Relaxed structures from a DFT study of these cases:
- Cu in place of one Ru atom in the top plane of the Al/Ru-terminated RuAl(110) surface
- Cu in place of one Ru atom 2.1 Å below the Al/Ru-terminated RuAl(110) surface
- Cu in place of one Ru atom 4.2 Å below the Al/Ru-terminated RuAl(110) surface

They can include metastable forms, forms that only their symmetry keeps from distorting, and reference structures, such as a clean host or a free molecule. Many lattices were held, and may come from another functional. Learned potentials proposed many of the starting structures, and made any amorphous part.

A slab (36 Al, 1 Cu and 35 Ru atoms), relaxed in rev-vdW-DF2 with the first 24 atoms held:
72
Lattice="8.9748 0 0 -2.9916 8.4615 0 0 0 24.1" pbc="T T F"
Ru 4.487 0 5.5
Al 1.994 0.705 5.5
Ru -0.499 1.41 5.5
Al 5.983 2.115 5.5
Ru 3.49 2.821 5.5
Al 0.997 3.526 5.5
Ru -1.496 4.231 5.5
Al 4.986 4.936 5.5
Ru 2.493 5.641 5.5
Al 0 6.346 5.5
Ru -2.493 7.051 5.5
Al 3.989 7.756 5.5
Al 0 0 7.615
Ru 6.482 0.705 7.615
Al 3.989 1.41 7.615
Ru 1.496 2.115 7.615
Al -0.997 2.821 7.615
Ru 5.485 3.526 7.615
Al 2.992 4.231 7.615
Ru 0.499 4.936 7.615
Al -1.994 5.641 7.615
Ru 4.487 6.346 7.615
Al 1.994 7.051 7.615
Ru -0.499 7.756 7.615
Al 1.994 0.705 9.702
Ru -0.498 1.414 9.723
Al 5.982 2.117 9.71
Ru 3.491 2.822 9.723
Al 0.998 3.53 9.72
Ru -1.495 4.229 9.72
Al 4.986 4.936 9.709
Ru 2.493 5.643 9.72
Al -0.001 6.341 9.72
Ru 6.481 7.05 9.723
Al 3.99 7.755 9.71
Ru 1.496 8.458 9.723
Ru 6.482 0.705 11.817
Al 3.996 1.414 11.838
Ru 1.499 2.099 11.827
Al -0.997 2.824 11.842
Ru 5.482 3.529 11.821
Al 2.987 4.229 11.841
Al -1.99 5.642 11.841
Ru 4.491 6.342 11.821
Al 1.994 7.048 11.842
Ru -0.502 7.772 11.827
Al 5.976 8.457 11.839
Ru 0.499 4.936 11.855
Ru 8.472 1.411 13.934
Al 5.981 2.111 13.923
Ru 3.495 2.823 13.934
Al 1.013 3.49 13.908
Al 4.986 4.935 13.938
Al -0.016 6.381 13.907
Ru 6.477 7.047 13.935
Al 3.99 7.76 13.923
Ru 1.499 8.46 13.933
Al 1.994 0.705 13.966
Ru -1.487 4.233 13.968
Ru 2.484 5.638 13.968
Ru 6.482 0.704 16.028
Ru 1.487 2.163 16.045
Al 7.971 2.791 16.05
Ru 5.491 3.504 16.029
Cu 0.498 4.936 15.979
Ru 4.48 6.367 16.028
Al 2 7.08 16.049
Ru -0.49 7.708 16.045
Al 0.017 0.014 16.052
Al 3.972 1.395 16.052
Al 3.029 4.224 16.053
Al 6.942 5.647 16.053

A slab (36 Al, 1 Cu and 35 Ru atoms), relaxed in rev-vdW-DF2 with the first 24 atoms held:
72
Lattice="8.9748 0 0 -2.9916 8.4615 0 0 0 24.1" pbc="T T F"
Ru 4.487 0 5.5
Al 1.994 0.705 5.5
Ru -0.499 1.41 5.5
Al 5.983 2.115 5.5
Ru 3.49 2.821 5.5
Al 0.997 3.526 5.5
Ru -1.496 4.231 5.5
Al 4.986 4.936 5.5
Ru 2.493 5.641 5.5
Al 0 6.346 5.5
Ru -2.493 7.051 5.5
Al 3.989 7.756 5.5
Al 0 0 7.615
Ru 6.482 0.705 7.615
Al 3.989 1.41 7.615
Ru 1.496 2.115 7.615
Al -0.997 2.821 7.615
Ru 5.485 3.526 7.615
Al 2.992 4.231 7.615
Ru 0.499 4.936 7.615
Al -1.994 5.641 7.615
Ru 4.487 6.346 7.615
Al 1.994 7.051 7.615
Ru -0.499 7.756 7.615
Ru 4.485 0.013 9.712
Al 1.988 0.7 9.716
Ru -0.498 1.41 9.722
Al 5.99 2.12 9.716
Ru 3.493 2.807 9.712
Al 0.999 3.527 9.713
Ru -1.492 4.232 9.724
Al 4.986 4.934 9.712
Ru 2.493 5.641 9.723
Al 0 6.348 9.712
Ru 6.478 7.05 9.724
Al 3.987 7.755 9.713
Ru 6.485 0.699 11.835
Ru 1.494 2.121 11.835
Al -0.997 2.821 11.844
Ru 5.482 3.529 11.831
Al 3.001 4.205 11.797
Ru 0.517 4.942 11.847
Al -1.994 5.64 11.843
Ru 4.469 6.34 11.847
Al 1.985 7.076 11.797
Ru -0.495 7.751 11.831
Al -2.992 8.461 11.843
Al 3.989 1.41 11.852
Al 2.003 0.7 13.93
Al 5.976 2.12 13.93
Ru 3.474 2.865 13.938
Al 0.987 3.502 13.942
Ru -1.474 4.232 13.948
Al 5.024 4.919 13.935
Cu 2.494 5.641 13.939
Al -0.036 6.362 13.936
Ru 6.461 7.049 13.947
Al 4 7.78 13.941
Ru 1.513 8.416 13.937
Ru -0.498 1.41 13.957
Ru 6.49 0.735 16.03
Al 3.99 1.41 16.033
Ru 1.49 2.084 16.03
Ru 5.488 3.515 16.038
Ru 0.545 4.967 15.991
Ru 4.442 6.314 15.991
Ru -0.5 7.767 16.038
Al -0.974 2.854 16.078
Al 2.992 4.186 16.109
Al -1.993 5.641 16.07
Al 1.995 7.095 16.109
Al 5.962 8.426 16.078

A slab (36 Al, 1 Cu and 35 Ru atoms), relaxed in rev-vdW-DF2 with the first 24 atoms held:
72
Lattice="8.9748 0 0 -2.9916 8.4615 0 0 0 24.1" pbc="T T F"
Ru 4.487 0 5.5
Al 1.994 0.705 5.5
Ru -0.499 1.41 5.5
Al 5.983 2.115 5.5
Ru 3.49 2.821 5.5
Al 0.997 3.526 5.5
Ru -1.496 4.231 5.5
Al 4.986 4.936 5.5
Ru 2.493 5.641 5.5
Al 0 6.346 5.5
Ru -2.493 7.051 5.5
Al 3.989 7.756 5.5
Al 0 0 7.615
Ru 6.482 0.705 7.615
Al 3.989 1.41 7.615
Ru 1.496 2.115 7.615
Al -0.997 2.821 7.615
Ru 5.485 3.526 7.615
Al 2.992 4.231 7.615
Ru 0.499 4.936 7.615
Al -1.994 5.641 7.615
Ru 4.487 6.346 7.615
Al 1.994 7.051 7.615
Ru -0.499 7.756 7.615
Ru 4.513 0.009 9.746
Al 1.995 0.705 9.713
Ru 8.451 1.401 9.746
Al 5.976 2.136 9.681
Ru 3.495 2.819 9.721
Al 0.998 3.523 9.71
Ru 7.479 4.227 9.723
Al 4.986 4.936 9.722
Ru 2.493 5.644 9.723
Al -0.001 6.348 9.71
Ru 6.477 7.052 9.721
Al 3.996 7.736 9.681
Cu 6.482 0.704 11.845
Al 3.938 1.426 11.834
Ru 1.478 2.12 11.829
Al -0.98 2.857 11.838
Ru 5.498 3.486 11.836
Al 2.998 4.23 11.837
Ru 0.498 4.936 11.836
Al 6.975 5.641 11.838
Ru 4.475 6.385 11.836
Al 1.978 7.014 11.838
Ru -0.481 7.751 11.829
Al -2.941 8.445 11.834
Ru 4.527 0.016 13.901
Al 1.995 0.704 13.928
Ru 8.438 1.393 13.901
Ru 3.492 2.818 13.937
Al 0.994 3.514 13.938
Ru -1.493 4.231 13.939
Al 4.986 4.935 13.937
Ru 2.491 5.639 13.94
Al 0.004 6.357 13.938
Ru 6.48 7.052 13.937
Al 5.974 2.149 13.986
Al 4 7.721 13.987
Ru 6.483 0.705 16.039
Al 3.993 1.411 16.041
Ru 1.493 2.106 16.03
Al -0.992 2.814 16.04
Ru 0.5 4.935 16.032
Al -1.985 5.651 16.05
Al 1.992 7.057 16.041
Ru -0.494 7.763 16.03
Al 5.981 8.459 16.043
Ru 5.487 3.542 16.057
Al 2.984 4.218 16.051
Ru 4.488 6.327 16.057
